Relaxed surfaces of Ca2La7Ni3N9 (C2/m)

Miller indices refer to the conventional cell with roughly a = 15.8 Å, b = 5.3 Å, c = 8.7 Å, beta = 90.2°. A slab's termination, or an adsorbate's site, needn't be the most stable one. Unless it was free, the lattice is the bulk crystal's, which may come from another functional.

A (100) slab (4 Ca, 14 La, 18 N and 6 Ni atoms, net moment 4.2 μB), relaxed in r2SCAN with the first 14 atoms held:
42
Lattice="5.2647 0 0 0 8.716 0 0 0 28.8822" pbc="T T F"
La 2.632 1.801 13.016
Ni 0 0 13.091
N 0 1.824 13.057
La 0 4.358 13.091
N 2.632 4.358 13.091
N 0 6.892 13.125
La 2.632 6.915 13.166
N 2.632 1.765 15.745
N 0 4.183 15.735
La 2.632 4.333 15.746
Ca 0 6.8 15.716
N 2.632 6.842 15.717
Ni 2.632 8.676 15.72
La 0 1.751 15.775
Ni 0 0.018 7.818
La 0 4.38 7.829
La 2.632 1.849 7.942
N 0 6.947 7.935
N 0 1.84 8.004
N 2.632 4.225 7.988
Ca 2.632 6.76 7.962
N 0 4.534 10.282
Ca 0 1.93 10.443
N 2.632 1.876 10.414
La 2.632 4.392 10.449
La 0 6.986 10.425
Ni 2.632 0.04 10.454
N 2.632 6.944 10.453
Ca 2.632 1.909 18.331
La 0 4.383 18.293
La 2.632 7.001 18.309
Ni 0 0.025 18.448
N 0 1.886 18.39
N 2.632 4.492 18.481
N 0 6.897 18.505
La 0 1.823 20.785
N 2.632 1.875 20.783
N 0 4.387 20.812
La 2.632 4.327 20.903
N 2.632 6.963 20.872
Ni 2.632 0.055 20.968
La 0 6.781 20.952

A (001) slab (4 Ca, 14 La, 18 N and 6 Ni atoms, net moment 4 μB), relaxed in r2SCAN with the first 15 atoms held:
42
Lattice="5.2647 0 0 -2.6324 7.8959 0 0 0 30.7925" pbc="T T F"
N 2.632 5.262 13.92
La 0 0.01 14.088
N 2.632 0.01 14.088
La 2.632 2.665 14.107
La 0 5.252 14.069
N 0 2.655 14.257
Ca 2.632 5.287 16.536
N 0 5.286 16.578
La 0 7.837 16.645
N 2.632 7.878 16.622
La 0 2.701 16.689
N 2.632 2.67 16.674
Ni 0 0.021 18.446
Ni 0 5.288 18.412
Ni 2.632 2.65 18.48
La 0 7.85 7.675
N 2.632 2.287 7.907
N 0 5.155 7.944
N 2.632 7.813 7.943
La 0 2.637 7.973
Ca 2.632 5.263 7.968
Ni 0 0.021 9.736
Ni 2.632 2.591 9.744
Ni 0 5.229 9.726
La 2.632 0.097 11.498
La 2.632 5.196 11.5
N 0 5.295 11.544
N 0 0.074 11.565
N 2.632 2.647 11.602
Ca 0 2.637 11.662
La 2.632 5.229 20.129
La 2.632 0.084 20.171
N 0 0.045 20.297
Ca 0 2.655 20.298
N 2.632 2.654 20.319
N 0 5.262 20.267
N 2.632 0.104 22.493
N 2.632 5.325 22.466
N 0 2.717 22.642
La 0 0.025 22.681
La 2.632 2.64 22.73
La 0 5.217 22.668
